Relaxed structures from a DFT study of these cases:
- an O vacancy with added S near the interface of amorphous Al2O3 on amorphous In3GaZn2O8
- an O vacancy near the interface of amorphous Al2O3 on amorphous In3GaZn2O8

They can include metastable forms and reference structures, such as a clean host or a free molecule. Learned potentials proposed many of the starting structures, and made any amorphous part.

A periodic cell (Al52Ga10In30O157SZn20, charge +4), relaxed in HSE06:
270
Lattice="11 0 0 0 11 0 0 0 26.1985" pbc="T T T"
O 0.337 10.01 0.205
O 7.538 9.431 0.255
In 8.275 3.48 0.385
In 2.581 3.733 0.62
O 5.565 7.131 0.635
Zn 6.924 0.19 0.798
Zn 3.61 0.31 0.753
Ga 5.754 5.244 1.038
O 9.245 5.11 1.099
In 3.501 7.425 1.089
In 9.393 9.079 1.055
O 5.991 3.175 1.153
O 1.349 7.663 1.173
O 3.872 5.194 1.401
In 0.097 5.985 1.384
Zn 0.075 2.438 1.58
O 9.214 2.236 1.732
O 3.275 9.641 1.733
O 3.307 2.026 1.898
Zn 1.336 9.67 1.932
O 1.058 3.98 2.292
O 9.444 7.477 2.394
O 5.846 0.109 2.452
O 0.855 0.772 2.532
O 8.841 10.493 2.561
Zn 8.451 5.737 2.737
In 5.337 2.119 2.77
O 6.519 5.609 2.784
O 3.985 7.226 3.174
Ga 10.317 0.109 3.446
Ga 2.322 1.52 3.409
Zn 4.089 5.154 3.37
Zn 8.906 2.732 3.533
In 4.297 9.48 3.522
O 0.21 9.43 3.604
O 0.541 6.484 3.677
O 7.169 1.999 3.915
O 9.482 4.491 4.14
Ga 10.18 7.736 4.076
In 7.268 10.707 4.104
O 4.67 3.497 4.215
Zn 2.32 7.095 4.218
O 3.524 0.373 4.256
In 0.628 4.425 4.34
O 6.118 8.959 4.268
In 6.322 6.9 4.517
O 10.05 1.472 4.617
O 1.737 2.55 4.838
O 2.597 5.268 4.841
O 8.473 7.101 4.963
O 2.929 8.71 5.15
Zn 1.149 9.449 5.311
In 6.376 2.87 5.606
O 8.792 10.197 5.575
O 6.789 4.969 5.705
O 10.761 8.099 5.891
Zn 4.335 0.535 5.972
O 6.365 0.559 5.956
In 3.223 3.74 5.964
In 8.878 5.046 6.082
O 5.196 6.994 6.312
Zn 1.185 1.498 6.447
In 9.145 1.057 6.464
O 4.603 2.38 6.643
O 0.06 4.74 6.626
In 8.751 8.409 6.69
O 8.176 2.986 6.813
O 1.27 10.606 6.791
In 3.842 8.329 7.001
Zn 0.305 6.612 7.066
Zn 5.781 5.447 7.289
O 10.679 1.733 7.607
O 2.156 2.869 7.585
O 9.238 6.497 7.646
O 4.294 10.378 7.595
O 1.721 7.818 7.812
O 7.124 8.903 7.873
In 6.378 10.898 7.956
O 4.169 4.712 8.15
Ga 0.868 9.509 8.156
O 8.276 0.635 8.398
In 0.314 3.437 8.491
In 3.971 2.603 8.653
In 7.782 2.809 8.891
O 10.146 9.3 8.879
O 5.891 1.782 9.03
O 6.826 4.838 8.98
O 4.274 8.105 9.111
Zn 8.601 5.669 9.293
In 6.388 8.158 9.59
O 9.552 3.94 9.698
Zn 2.341 7.64 9.694
O 1.79 9.739 9.761
In 3.869 10.218 9.763
O 3.16 1.204 10.008
In 4.889 5.206 10.03
In 9.219 10.996 10.084
O 1.544 3.638 10.297
O 8.408 7.364 10.338
O 5.952 10.128 10.251
Ga 10.103 8.133 10.354
O 10.703 1.305 10.468
O 0.511 6.99 10.452
Zn 1.377 0.474 10.59
O 4.476 3.357 10.844
O 7.954 1.835 10.883
O 3.209 6.327 10.937
Zn 5.952 1.911 11.017
O 5.941 6.656 11.082
In 1.418 5.378 11.321
Ga 2.829 2.688 11.419
In 9.669 2.682 11.635
O 9.837 9.487 11.642
O 3.607 9.472 11.944
Zn 7.564 7.295 12.098
O 1.944 1.331 12.293
In 4.412 7.508 12.261
Zn 5.489 10.337 12.313
O 5.364 1.174 12.666
O 10.787 4.366 12.651
O 6.16 8.608 12.816
O 2.516 4.124 12.854
O 8.287 4.682 12.901
S 9.624 5.545 13.152
O 10.006 1.431 13.344
Ga 9.948 8.95 13.442
Ga 0.794 1.179 13.682
O 8.544 7.733 13.665
In 2.409 9.254 13.67
O 0.542 8.078 13.841
Al 1.098 4.05 13.904
O 5.573 3.752 13.996
O 3.393 7.41 13.988
Ga 5.95 1.78 14.281
Al 7.238 4.187 14.328
Zn 3.843 4.435 14.386
O 7.685 2.509 14.618
O 1.258 10.698 14.571
In 7.03 8.815 14.696
O 1.047 2.614 14.776
O 6.46 10.784 14.797
O 1.211 5.403 14.892
O 9.415 9.95 14.934
In 9.085 1.101 15.294
Al 0.665 7.017 15.289
O 7.28 5.615 15.382
O 3.16 9.37 15.666
O 4.039 5.771 15.86
Al 3.659 7.628 15.879
O 5.638 7.686 15.921
O 5.271 1.648 16.043
O 10.113 7.269 16.099
O 2.992 3.539 16.23
Al 1.897 10.442 16.312
Al 5.729 5.843 16.407
Al 6.174 0.18 16.514
Al 8.508 6.494 16.508
O 1.966 7.075 16.454
Al 9.774 9.031 16.455
Al 1.218 2.567 16.604
Al 2.224 5.21 16.595
O 10.368 2.06 16.658
O 8.051 8.352 16.678
O 7.915 0.3 16.923
O 2.098 1.081 16.872
Al 4.474 2.911 17.029
O 0.336 9.711 16.975
O 0.602 4.22 17.145
O 5.72 4.207 17.244
O 8.876 5.022 17.388
O 5.48 9.841 17.401
Al 9.834 3.527 17.507
Al 6.414 8.27 17.545
O 6.826 6.423 17.828
O 8.053 2.789 17.881
O 4.028 7.711 17.909
Al 7.287 4.334 18.111
O 2.615 10.194 18.192
O 2.556 5.263 18.364
Al 4.108 9.379 18.419
Al 7.954 1.168 18.468
O 4.174 2.05 18.505
Al 0.875 9.582 18.714
Al 2.539 1.077 18.752
O 1.408 2.51 18.777
Al 2.75 6.912 18.893
O 6.434 0.571 19.144
Al 1.157 4.338 19.086
O 1.375 7.963 19.183
O 10.17 9.051 19.241
O 10.173 3.43 19.27
O 6.777 8.488 19.265
O 9.37 0.825 19.436
O 0.053 5.698 19.447
O 0.838 0.171 19.582
Al 10.904 1.806 19.613
Al 7.239 6.767 19.716
O 7.509 4.761 19.825
Al 10.711 7.391 19.906
Al 5.066 1.533 19.999
Al 9.455 5.006 20.007
O 8.956 6.785 19.962
O 4.526 9.347 20.174
Al 9.498 10.275 20.295
O 3.368 0.832 20.407
Al 6.36 9.951 20.352
O 3.452 6.733 20.51
O 1.875 4.256 20.869
O 5.938 6.365 20.86
O 5.928 2.828 20.965
O 7.975 10.152 21.069
O 0.473 1.862 21.31
Al 4.817 7.73 21.302
O 5.587 0.361 21.399
Al 6.099 4.621 21.357
Al 0.961 0.148 21.518
Al 3.788 10.45 21.517
Al 2.941 5.473 21.622
O 0.133 7.401 21.626
O 2.081 9.785 21.565
O 9.818 4.631 21.672
O 10.424 10.345 21.756
O 6.158 8.772 21.966
Al 1.399 3.075 22.095
O 4.357 4.556 22.213
Al 6.507 1.676 22.317
Al 1.688 8.118 22.396
Al 0.101 5.736 22.554
O 3.617 8.222 22.579
O 8.166 2.26 22.705
Al 7.55 9.541 22.677
O 7.171 4.828 22.837
O 1.88 6.27 22.777
O 2.77 2.382 23.018
Al 8.8 4.051 23
O 0.648 4.026 23.322
O 3.98 10.886 23.305
O 1.019 0.371 23.446
Al 4.14 3.379 23.526
O 8.962 8.855 23.491
Al 10.435 9.941 23.454
O 7.035 0.052 23.581
O 5.583 2.364 23.696
O 9.827 5.849 23.81
Al 2.649 0.83 23.894
O 0.725 8.748 23.871
O 4.994 6.4 24.101
Al 6.54 5.727 24.248
Al 4.122 7.863 24.214
Al 8.518 1.438 24.265
Al 9.234 7.337 24.44
Al 5.41 10.764 24.353
O 9.824 0.274 24.57
O 9.336 3.325 24.614
O 5.364 9.059 24.813
Al 0.069 3.801 24.944
O 7.539 7.075 24.857
O 4.01 3.358 25.305
Al 0.521 0.558 25.355
O 2.799 7.997 25.355
O 2.334 0.57 25.562
Al 5.686 2.554 25.595
O 6.601 4.576 25.592
Al 1.004 8.353 25.63
O 7.455 1.752 25.667
O 5.189 0.726 25.836
O 0.454 2.285 25.841
O 10.25 7.713 25.829
Al 6.523 8.17 25.82
O 1.005 4.892 25.97

A periodic cell (Al52Ga10In30O157SZn20, charge +4), relaxed in HSE06:
270
Lattice="11 0 0 0 11 0 0 0 26.1985" pbc="T T T"
O 0.318 10.006 0.209
O 7.525 9.431 0.264
In 8.259 3.477 0.397
In 2.577 3.727 0.648
O 5.539 7.132 0.627
Zn 6.902 0.193 0.789
Zn 3.591 0.307 0.757
Ga 5.749 5.253 1.048
O 9.238 5.108 1.095
In 3.475 7.422 1.097
In 9.379 9.06 1.069
O 5.985 3.177 1.158
O 1.323 7.658 1.168
O 3.869 5.189 1.417
In 0.1 5.961 1.411
Zn 0.071 2.409 1.596
O 9.206 2.226 1.727
O 3.276 9.635 1.741
O 3.314 2.012 1.917
Zn 1.336 9.663 1.935
O 1.056 3.958 2.302
O 9.476 7.458 2.406
O 5.858 0.104 2.456
O 0.869 0.754 2.544
O 8.867 10.466 2.583
In 5.353 2.111 2.781
O 6.527 5.622 2.788
Zn 8.466 5.721 2.751
O 3.966 7.229 3.169
Ga 2.338 1.491 3.433
Zn 4.121 5.158 3.388
Ga 10.34 0.074 3.475
Zn 8.92 2.714 3.536
In 4.302 9.444 3.539
O 0.254 9.411 3.635
O 0.571 6.459 3.687
O 7.186 1.978 3.924
O 9.508 4.475 4.134
Ga 10.223 7.72 4.091
In 7.287 10.687 4.112
O 4.707 3.495 4.228
O 6.144 8.931 4.245
O 3.523 0.329 4.283
Zn 2.338 7.082 4.262
In 0.662 4.399 4.364
O 10.08 1.467 4.607
In 6.382 6.891 4.554
O 1.781 2.531 4.867
O 2.635 5.25 4.854
O 8.527 7.096 4.98
O 2.977 8.672 5.211
Zn 1.209 9.441 5.344
In 6.402 2.849 5.617
O 8.841 10.177 5.573
O 6.84 4.959 5.701
O 10.83 8.079 5.908
Zn 4.364 0.486 5.993
O 6.384 0.508 5.959
In 3.268 3.739 5.994
In 8.932 5.016 6.088
O 5.253 6.985 6.35
In 9.211 1.041 6.461
Zn 1.256 1.486 6.491
O 4.628 2.344 6.642
O 0.125 4.718 6.609
In 8.83 8.395 6.715
O 8.213 2.959 6.788
O 1.32 10.588 6.838
Zn 0.368 6.584 7.067
In 3.899 8.289 7.08
Zn 5.868 5.44 7.31
O 10.728 1.765 7.595
O 2.219 2.862 7.635
O 9.313 6.467 7.643
O 4.335 10.322 7.619
O 1.798 7.773 7.865
O 7.206 8.84 7.912
In 6.444 10.839 7.958
O 4.231 4.706 8.135
Ga 0.967 9.483 8.209
O 8.35 0.595 8.374
In 0.4 3.427 8.543
In 4.049 2.588 8.67
In 7.851 2.783 8.869
O 10.236 9.251 8.896
O 5.969 1.761 8.983
O 6.901 4.802 8.968
Zn 8.665 5.648 9.281
O 4.356 8.086 9.276
O 9.608 3.907 9.657
Zn 2.367 7.536 9.747
In 6.552 8.204 9.715
O 1.885 9.695 9.82
In 3.968 10.212 9.805
O 3.231 1.183 10.038
In 4.946 5.185 10.027
In 9.288 10.974 10.071
O 6.055 10.208 10.177
O 10.804 1.264 10.43
O 1.589 3.651 10.405
O 8.534 7.305 10.388
Ga 10.209 8.11 10.393
Zn 1.47 0.438 10.641
O 0.589 6.946 10.591
O 4.553 3.321 10.79
Zn 6.046 1.708 10.943
O 8.05 1.785 10.857
O 3.247 6.259 11.026
O 6.05 6.591 11.066
Ga 2.921 2.676 11.43
In 9.787 2.658 11.565
In 1.436 5.322 11.581
O 9.954 9.511 11.629
Zn 7.717 6.958 12.148
In 4.503 7.649 12.05
O 3.661 9.589 12.067
O 1.979 1.365 12.337
O 10.699 4.336 12.538
O 5.337 1.324 12.673
O 6.233 8.618 12.692
Zn 5.436 10.421 12.816
O 8.312 5.05 12.896
O 2.778 4.082 12.952
O 9.96 1.365 13.303
Ga 9.977 8.98 13.417
S 9.794 5.082 13.644
O 8.62 7.758 13.63
Ga 0.751 1.157 13.654
In 2.389 9.159 13.653
O 0.577 8.039 13.803
O 5.617 4.147 13.932
O 3.581 7.267 13.885
Zn 4.084 5.347 13.966
Ga 5.808 2.241 14.147
Al 7.336 4.391 14.283
O 7.617 2.662 14.514
Al 1.992 3.766 14.475
O 1.254 10.658 14.523
In 7.052 8.662 14.618
O 6.276 10.555 14.673
O 0.933 2.515 14.841
O 1.302 5.309 14.826
O 9.431 9.971 14.92
In 8.996 1.157 15.193
Al 0.633 6.903 15.187
O 7.315 5.723 15.446
O 3.151 9.333 15.607
O 5.18 1.718 15.838
O 4.031 5.82 15.952
Al 3.659 7.646 15.978
O 5.64 7.712 15.957
O 2.935 3.581 16.059
O 10.118 7.22 16.061
Al 6.024 0.174 16.288
Al 1.873 10.423 16.262
O 1.917 7.081 16.373
Al 9.81 9.003 16.385
Al 5.734 5.879 16.456
Al 2.203 5.259 16.602
Al 8.521 6.525 16.596
O 10.219 2.022 16.704
Al 1.004 2.464 16.684
O 8.095 8.369 16.709
O 7.726 0.419 16.755
O 2.054 1.072 16.835
Al 4.428 2.946 16.923
O 0.335 9.697 16.957
O 0.537 4.198 17.127
O 5.69 4.217 17.226
O 5.434 9.897 17.369
Al 9.737 3.53 17.528
O 8.832 5.051 17.485
Al 6.449 8.358 17.53
O 7.986 2.812 17.905
O 6.788 6.461 17.876
O 3.949 7.743 17.91
Al 7.225 4.349 18.157
O 2.595 10.198 18.156
Al 7.878 1.151 18.375
O 4.156 2.061 18.398
O 2.503 5.267 18.354
Al 4.096 9.408 18.431
Al 2.516 1.072 18.704
O 1.344 2.489 18.714
Al 0.848 9.582 18.699
Al 2.713 6.915 18.923
Al 1.084 4.333 19.073
O 6.413 0.57 19.161
O 1.343 7.965 19.176
O 10.147 9.053 19.237
O 9.316 0.793 19.344
O 10.143 3.429 19.277
O 6.751 8.546 19.258
O 0.004 5.711 19.43
O 0.808 0.17 19.562
Al 10.845 1.784 19.595
Al 7.196 6.815 19.73
O 7.459 4.777 19.86
Al 10.675 7.404 19.909
Al 5.049 1.561 19.95
Al 9.406 5.025 20.004
O 8.914 6.808 19.969
O 4.494 9.363 20.18
O 3.361 0.861 20.337
Al 9.454 10.278 20.275
Al 6.33 9.992 20.362
O 3.421 6.732 20.519
O 1.836 4.249 20.846
O 5.888 2.85 20.942
O 5.901 6.397 20.868
O 7.945 10.177 21.078
O 0.44 1.863 21.282
Al 4.779 7.751 21.326
O 5.539 0.392 21.393
Al 6.072 4.642 21.36
Al 0.925 0.15 21.513
Al 3.769 10.504 21.497
Al 2.902 5.466 21.622
O 0.11 7.412 21.622
O 2.07 9.812 21.551
O 9.791 4.643 21.662
O 10.389 10.351 21.737
O 6.123 8.799 21.966
Al 1.355 3.076 22.088
O 4.321 4.56 22.21
Al 6.474 1.7 22.306
Al 1.665 8.128 22.4
Al 0.065 5.744 22.553
O 3.572 8.217 22.593
O 8.136 2.28 22.699
Al 7.518 9.558 22.683
O 7.141 4.843 22.837
O 1.84 6.264 22.772
O 2.736 2.388 23.006
Al 8.779 4.081 23.009
O 0.609 4.025 23.32
O 3.951 10.901 23.294
O 0.989 0.382 23.43
Al 10.402 9.946 23.443
Al 4.106 3.385 23.529
O 8.932 8.86 23.48
O 7 0.066 23.574
O 5.555 2.382 23.688
O 9.774 5.855 23.792
Al 2.616 0.836 23.891
O 0.702 8.761 23.865
O 4.965 6.406 24.087
Al 4.095 7.868 24.225
Al 8.502 1.46 24.259
Al 6.509 5.735 24.255
Al 5.38 10.776 24.349
Al 9.198 7.345 24.438
O 9.797 0.278 24.56
O 9.318 3.327 24.613
O 5.338 9.069 24.814
O 7.506 7.086 24.857
Al 0.056 3.783 24.955
O 3.982 3.356 25.308
Al 0.494 0.547 25.361
O 2.77 7.997 25.358
O 2.311 0.559 25.557
Al 5.667 2.565 25.595
O 6.577 4.58 25.592
Al 0.976 8.354 25.631
O 7.433 1.76 25.66
O 5.165 0.735 25.832
O 0.427 2.268 25.846
O 10.223 7.721 25.813
Al 6.498 8.182 25.827
O 0.994 4.874 25.978

A periodic cell (Al52Ga10In30O157SZn20, charge +3, net moment 1 μB), relaxed in HSE06:
270
Lattice="11 0 0 0 11 0 0 0 26.1985" pbc="T T T"
O 0.344 10.046 0.197
O 7.544 9.46 0.253
In 8.261 3.511 0.396
In 2.583 3.769 0.63
O 5.547 7.152 0.586
Zn 6.939 0.222 0.815
Zn 3.615 0.353 0.773
O 9.239 5.173 1.013
Ga 5.747 5.277 1.037
In 3.494 7.463 1.087
O 1.349 7.701 1.145
In 9.393 9.105 1.076
O 6.005 3.202 1.155
O 3.874 5.223 1.408
In 0.099 6.021 1.394
Zn 0.07 2.468 1.594
O 9.206 2.264 1.726
O 3.278 9.681 1.734
O 3.313 2.067 1.903
Zn 1.342 9.707 1.932
O 1.045 4.027 2.271
O 5.854 0.146 2.446
O 9.445 7.505 2.404
O 0.865 0.822 2.539
O 8.847 10.527 2.566
Zn 8.452 5.753 2.692
In 5.349 2.151 2.786
O 6.516 5.667 2.762
O 3.974 7.276 3.151
Ga 2.343 1.557 3.429
Zn 4.123 5.188 3.393
Ga 10.326 0.144 3.451
Zn 8.888 2.748 3.539
In 4.289 9.492 3.542
O 0.567 6.55 3.631
O 0.227 9.474 3.597
O 7.165 2.004 3.951
O 9.431 4.537 4.02
Ga 10.189 7.774 4.096
In 7.26 10.735 4.128
O 4.696 3.521 4.221
Zn 2.337 7.133 4.24
O 6.132 8.979 4.235
O 3.539 0.397 4.264
In 0.628 4.491 4.307
In 6.384 6.938 4.546
O 10.037 1.493 4.627
O 1.752 2.605 4.83
O 2.655 5.307 4.823
O 8.507 7.169 4.998
O 2.967 8.732 5.181
Zn 1.194 9.501 5.305
In 6.336 2.914 5.625
O 8.764 10.21 5.604
O 6.822 5.021 5.686
O 10.801 8.175 5.886
Zn 4.319 0.564 6.01
O 6.359 0.579 6.002
In 8.928 5.078 6.019
In 3.156 3.821 6.062
O 0.06 4.874 6.318
O 5.235 7.046 6.332
Zn 1.14 1.576 6.407
In 9.076 1.081 6.464
O 4.546 2.419 6.649
O 8.148 3.011 6.795
In 8.804 8.459 6.785
O 1.334 10.672 6.776
Zn 0.363 6.634 7.003
In 3.878 8.345 7.067
Zn 5.826 5.496 7.295
O 10.639 1.732 7.56
O 2.094 2.867 7.647
O 9.319 6.522 7.622
O 4.307 10.385 7.619
O 1.774 7.856 7.805
O 7.17 8.915 8.025
In 6.396 10.899 8.007
O 4.174 4.745 8.116
Ga 0.898 9.561 8.125
O 8.293 0.674 8.451
In 3.938 2.633 8.69
O 10.155 9.33 8.782
In 7.763 2.84 8.884
In 0.337 3.01 8.931
O 6.844 4.858 8.94
O 5.885 1.81 9
Zn 8.643 5.669 9.202
O 4.314 8.155 9.24
O 9.523 3.943 9.708
Zn 2.333 7.642 9.705
In 6.516 8.27 9.845
O 1.769 9.79 9.76
In 3.865 10.247 9.777
In 4.894 5.227 10.015
O 3.171 1.217 10.069
In 9.251 0.173 10.193
Ga 10.118 8.175 10.248
O 1.781 3.656 10.292
O 5.931 10.265 10.32
O 0.519 7.029 10.43
O 8.487 7.3 10.359
O 10.767 1.504 10.464
Zn 1.378 0.481 10.679
O 4.556 3.366 10.831
O 7.959 1.819 10.933
Zn 5.963 1.866 10.998
O 3.18 6.314 10.962
O 5.996 6.611 11.091
In 1.337 5.355 11.32
Ga 2.933 2.676 11.519
O 9.919 9.533 11.568
In 9.4 3.073 11.821
Zn 7.853 6.43 12.033
O 3.519 9.505 11.979
In 4.437 7.592 12.114
O 1.899 1.352 12.357
O 7.943 4.577 12.474
Zn 5.402 10.45 12.467
O 5.023 1.295 12.638
O 10.975 4.331 12.564
O 6.096 8.709 12.685
O 2.641 4.107 12.873
O 9.891 1.386 13.277
Ga 9.943 8.777 13.289
O 8.574 7.558 13.461
In 2.361 9.192 13.643
Ga 0.67 1.146 13.682
O 0.59 7.966 13.746
Al 1.15 3.994 13.831
O 3.522 7.251 13.943
Zn 3.838 5.19 14.001
Ga 5.5 2.191 14.139
O 5.443 4.083 14.065
Al 7.268 4.218 14.054
O 7.321 2.421 14.214
In 7.052 8.572 14.48
O 1.211 10.659 14.557
O 6.616 10.611 14.658
In 8.532 0.826 14.789
O 1.052 2.565 14.799
O 9.413 9.795 14.787
S 9.6 3.954 14.877
O 1.422 5.294 14.936
Al 0.745 6.903 15.189
O 7.321 5.6 15.329
O 3.173 9.373 15.587
O 5.137 1.582 15.891
O 9.522 2.735 15.895
Al 3.722 7.66 15.913
O 5.681 7.665 15.872
O 4.079 5.798 15.954
O 10.18 7.163 15.957
Al 6.115 0.116 16.29
Al 9.818 8.927 16.304
Al 1.852 10.408 16.276
O 3.032 3.527 16.399
Al 5.79 5.769 16.366
Al 8.595 6.417 16.389
O 2.004 7.115 16.374
Al 1.498 2.664 16.532
Al 2.434 5.269 16.55
O 8.128 8.235 16.637
O 7.813 0.404 16.791
O 1.882 1.043 16.926
Al 4.528 2.844 17.032
O 0.308 9.648 16.952
O 0.479 3.966 17.182
O 5.757 4.125 17.225
O 5.494 9.832 17.315
O 8.831 5.099 17.527
Al 6.474 8.251 17.48
Al 9.746 3.581 17.557
O 6.702 6.387 17.866
O 3.996 7.741 17.886
O 8.053 2.804 17.989
Al 7.248 4.351 18.175
O 2.618 10.182 18.151
O 2.456 5.301 18.332
Al 7.913 1.134 18.407
Al 4.142 9.403 18.395
O 4.195 1.927 18.467
Al 0.852 9.564 18.702
Al 2.502 1.036 18.802
O 1.459 2.506 18.926
Al 2.739 6.933 18.897
Al 1.113 4.316 19.088
O 6.452 0.525 19.173
O 1.354 7.951 19.168
O 6.797 8.513 19.211
O 9.398 0.79 19.315
O 10.155 3.398 19.302
O 10.175 9.04 19.275
O 10.994 5.685 19.402
O 0.849 0.155 19.594
Al 10.917 1.803 19.663
Al 7.213 6.79 19.703
O 7.482 4.752 19.883
Al 10.687 7.38 19.908
Al 5.064 1.486 20.01
Al 9.418 5.016 20.029
O 8.923 6.792 20.011
O 4.536 9.344 20.152
Al 6.377 9.951 20.337
Al 9.502 10.284 20.285
O 3.363 0.803 20.432
O 3.442 6.739 20.507
O 5.919 6.37 20.846
O 1.831 4.306 20.893
O 5.907 2.811 20.959
O 7.984 10.183 21.066
Al 4.824 7.734 21.297
O 5.58 0.341 21.412
O 0.452 1.853 21.359
Al 6.098 4.619 21.351
Al 0.969 0.143 21.546
Al 3.789 10.409 21.543
Al 2.937 5.491 21.636
O 0.15 7.374 21.615
O 2.067 9.771 21.561
O 9.824 4.634 21.682
O 10.416 10.368 21.759
O 6.186 8.766 21.928
Al 1.387 3.092 22.104
O 4.35 4.555 22.2
Al 6.503 1.666 22.322
Al 1.681 8.127 22.401
Al 0.116 5.74 22.569
O 3.638 8.281 22.559
O 8.159 2.276 22.695
Al 7.548 9.563 22.672
O 7.164 4.842 22.832
O 1.904 6.301 22.807
O 2.764 2.397 23.013
Al 8.787 4.063 22.996
O 0.656 4.05 23.337
O 3.974 10.899 23.321
O 1.033 0.365 23.457
Al 4.137 3.388 23.524
O 8.957 8.877 23.489
Al 10.426 9.964 23.463
O 7.026 0.072 23.569
O 5.577 2.372 23.691
O 9.836 5.873 23.815
Al 2.653 0.854 23.908
O 0.71 8.757 23.861
O 4.994 6.436 24.028
Al 6.529 5.754 24.238
Al 4.132 7.9 24.202
Al 8.538 1.491 24.27
Al 9.234 7.359 24.445
Al 5.413 10.798 24.363
O 9.827 0.309 24.564
O 9.331 3.342 24.6
O 7.535 7.096 24.847
O 5.384 9.086 24.792
Al 0.058 3.841 24.959
O 4.007 3.383 25.3
O 2.807 8.043 25.336
Al 0.522 0.593 25.368
O 2.336 0.628 25.577
Al 5.686 2.585 25.597
O 6.575 4.597 25.575
Al 1.004 8.386 25.625
O 7.456 1.781 25.659
O 5.189 0.757 25.84
O 0.434 2.319 25.844
O 10.242 7.762 25.826
Al 6.532 8.201 25.814
O 1.012 4.931 25.965
